Relaxed structures: I41/amd Sn(100) on P-3m1 Ge2Sb2Te5(0001)

6 cells of Sn(100) on 7 of Ge2Sb2Te5(0001), with [013] along [5-4-10]; the film is strained by +1.7% and −3.8% in the plane and +1.7% along its normal. The learned potential PET-MAD placed the film on the substrate, for up to three pairs of terminations. DFT then relaxed up to 6 Å on each side of the interface, with the rest of the substrate held and the rest of the film rigid, and the same atoms of each slab alone.

The interface (Ge28Sb28Sn48Te70), relaxed in r2SCAN+rVV10:
174
Lattice="-2.1216 11.0243 0 -8.4865 -7.3495 0 0 0 57.6" pbc="T T F"
Te -8.483 -2.448 7.023
Te -4.24 -2.448 7.023
Te -6.362 1.227 7.023
Te -2.118 1.227 7.023
Te -8.483 4.902 7.023
Te -4.24 4.902 7.023
Te -2.118 8.577 7.023
Sb -8.481 -7.346 8.729
Sb -6.359 -3.671 8.729
Sb -8.481 0.004 8.729
Sb -4.238 0.004 8.729
Sb -6.359 3.679 8.729
Sb -2.116 3.679 8.729
Sb -4.238 7.353 8.729
Te -8.485 -4.897 10.745
Te -6.363 -1.223 10.745
Te -2.12 -1.223 10.745
Te -8.485 2.452 10.745
Te -4.241 2.452 10.745
Te -6.363 6.127 10.745
Te -2.12 6.127 10.745
Ge -8.486 -2.45 12.405
Ge -4.243 -2.45 12.405
Ge -6.365 1.225 12.405
Ge -2.122 1.225 12.405
Ge -8.486 4.9 12.405
Ge -4.243 4.9 12.405
Ge -2.122 8.575 12.405
Te -6.365 -3.675 14.124
Te -8.486 0 14.124
Te -4.243 0 14.124
Te 0 0 14.124
Te -6.365 3.675 14.124
Te -2.122 3.675 14.124
Te -4.243 7.349 14.124
Ge -8.486 -4.9 15.842
Ge -6.365 -1.225 15.842
Ge -2.122 -1.225 15.842
Ge -8.486 2.45 15.842
Ge -4.243 2.45 15.842
Ge -6.365 6.125 15.842
Ge -2.122 6.125 15.842
Te -8.486 -2.45 17.502
Te -4.243 -2.45 17.502
Te -6.365 1.225 17.502
Te -2.122 1.225 17.502
Te -8.486 4.9 17.502
Te -4.243 4.9 17.502
Te -2.122 8.575 17.502
Sb -6.365 -3.675 19.531
Sb -8.486 0 19.531
Sb -4.243 0 19.531
Sb 0 0 19.531
Sb -6.365 3.675 19.531
Sb -2.122 3.675 19.531
Sb -4.243 7.349 19.531
Te -8.486 -4.9 21.234
Te -6.365 -1.225 21.234
Te -2.122 -1.225 21.234
Te -8.486 2.45 21.234
Te -4.243 2.45 21.234
Te -6.365 6.125 21.234
Te -2.122 6.125 21.234
Te -8.486 -2.45 24.344
Te -4.243 -2.45 24.344
Te -6.365 1.225 24.344
Te -2.122 1.225 24.344
Te -8.486 4.9 24.344
Te -4.243 4.9 24.344
Te -2.122 8.575 24.344
Sb -6.365 -3.675 26.047
Sb -8.486 0 26.047
Sb -4.243 0 26.047
Sb 0 0 26.047
Sb -6.365 3.675 26.047
Sb -2.122 3.675 26.047
Sb -4.243 7.349 26.047
Te -8.486 -4.9 28.076
Te -6.365 -1.225 28.076
Te -2.122 -1.225 28.076
Te -8.486 2.45 28.076
Te -4.243 2.45 28.076
Te -6.365 6.125 28.076
Te -2.122 6.125 28.076
Ge -8.486 -2.45 29.735
Ge -4.243 -2.45 29.735
Ge -6.365 1.225 29.735
Ge -2.122 1.225 29.735
Ge -8.486 4.9 29.735
Ge -4.243 4.9 29.735
Ge -2.122 8.575 29.735
Te -6.365 -3.675 31.454
Te -8.486 0 31.454
Te -4.243 0 31.454
Te 0 0 31.454
Te -6.365 3.675 31.454
Te -2.122 3.675 31.454
Te -4.243 7.349 31.454
Ge -8.486 -4.9 33.173
Ge -6.365 -1.225 33.173
Ge -2.122 -1.225 33.173
Ge -8.486 2.45 33.173
Ge -4.243 2.45 33.173
Ge -6.365 6.125 33.173
Ge -2.122 6.125 33.173
Te -8.49 -2.447 34.846
Te -4.247 -2.448 34.845
Te -6.366 1.223 34.842
Te -2.13 1.224 34.841
Te -8.489 4.9 34.841
Te -4.246 4.899 34.837
Te -2.131 8.574 34.838
Sb -6.391 -3.667 36.838
Sb -8.457 0.023 36.835
Sb -4.237 -0.039 36.848
Sb -0.007 -0.005 36.84
Sb -6.372 3.686 36.862
Sb -2.129 3.662 36.858
Sb -4.23 7.344 36.857
Te -8.498 -4.9 38.59
Te -6.378 -1.216 38.589
Te -2.118 -1.229 38.601
Te -8.494 2.463 38.592
Te -4.25 2.455 38.59
Te -6.376 6.128 38.589
Te -2.123 6.132 38.578
Sn -7.058 -6.016 41.742
Sn -6.026 -2.941 41.785
Sn -8.264 -0.834 41.77
Sn -4.91 0.116 41.805
Sn -1.88 0.403 41.751
Sn -10.264 1.96 41.756
Sn -7.173 2.176 41.772
Sn -3.858 3.222 41.81
Sn -0.809 3.458 41.769
Sn -6.139 5.234 41.809
Sn -2.833 6.28 41.806
Sn -5.101 8.325 41.786
Sn -9.198 -3.557 44.701
Sn -6.135 -3.308 44.699
Sn -2.822 -2.325 44.701
Sn -8.141 -0.492 44.689
Sn -5.078 -0.249 44.707
Sn -1.752 0.73 44.685
Sn -7.06 2.57 44.698
Sn -4.001 2.813 44.731
Sn -9.307 4.658 44.675
Sn -6.002 5.632 44.731
Sn -2.959 5.879 44.731
Sn -1.886 8.955 44.683
Sn -7.073 -6.027 47.663
Sn -6.012 -2.965 47.663
Sn -8.245 -0.834 47.661
Sn -4.951 0.098 47.663
Sn -1.88 0.391 47.661
Sn -10.255 1.935 47.663
Sn -7.184 2.228 47.661
Sn -3.89 3.16 47.663
Sn -0.819 3.453 47.661
Sn -6.123 5.29 47.661
Sn -2.83 6.222 47.663
Sn -5.062 8.353 47.661
Sn -6.106 -3.228 50.634
Sn -2.848 -2.397 50.631
Sn -8.152 -0.559 50.631
Sn -5.045 -0.165 50.634
Sn -1.787 0.666 50.631
Sn -7.091 2.503 50.631
Sn -3.985 2.897 50.634
Sn -0.726 3.728 50.631
Sn -9.289 4.734 50.634
Sn -6.03 5.565 50.631
Sn -2.924 5.959 50.634
Sn -1.863 9.021 50.634

The strained slab of I41/amd Sn(100) alone (Sn48), relaxed in r2SCAN+rVV10:
48
Lattice="-2.1216 11.0243 0 -8.4865 -7.3495 0 0 0 22.4" pbc="T T F"
Sn -7.071 -6.029 6.813
Sn -6.011 -2.967 6.813
Sn -8.236 -0.817 6.812
Sn -4.95 0.095 6.813
Sn -1.871 0.407 6.812
Sn -10.254 1.933 6.813
Sn -7.175 2.245 6.812
Sn -3.889 3.158 6.813
Sn -0.81 3.47 6.812
Sn -6.114 5.307 6.812
Sn -2.828 6.22 6.813
Sn -5.054 8.369 6.812
Sn -9.19 -3.573 9.723
Sn -6.117 -3.277 9.724
Sn -2.825 -2.348 9.723
Sn -8.129 -0.511 9.723
Sn -5.056 -0.215 9.724
Sn -1.764 0.714 9.723
Sn -7.068 2.552 9.723
Sn -3.995 2.848 9.724
Sn -9.3 4.685 9.724
Sn -6.007 5.614 9.723
Sn -2.935 5.91 9.724
Sn -1.874 8.972 9.724
Sn -7.064 -6.024 12.682
Sn -6.004 -2.962 12.682
Sn -8.236 -0.831 12.68
Sn -4.943 0.101 12.682
Sn -1.871 0.394 12.68
Sn -10.247 1.938 12.682
Sn -7.176 2.231 12.68
Sn -3.882 3.163 12.682
Sn -0.811 3.456 12.68
Sn -6.115 5.294 12.68
Sn -2.821 6.225 12.682
Sn -5.054 8.356 12.68
Sn -2.839 -2.394 15.65
Sn -8.143 -0.556 15.65
Sn -1.778 0.669 15.65
Sn -7.082 2.506 15.65
Sn -0.717 3.731 15.65
Sn -6.021 5.568 15.65
Sn -6.098 -3.225 15.653
Sn -5.037 -0.162 15.653
Sn -3.976 2.9 15.653
Sn -9.28 4.737 15.653
Sn -2.915 5.962 15.653
Sn -1.854 9.024 15.653
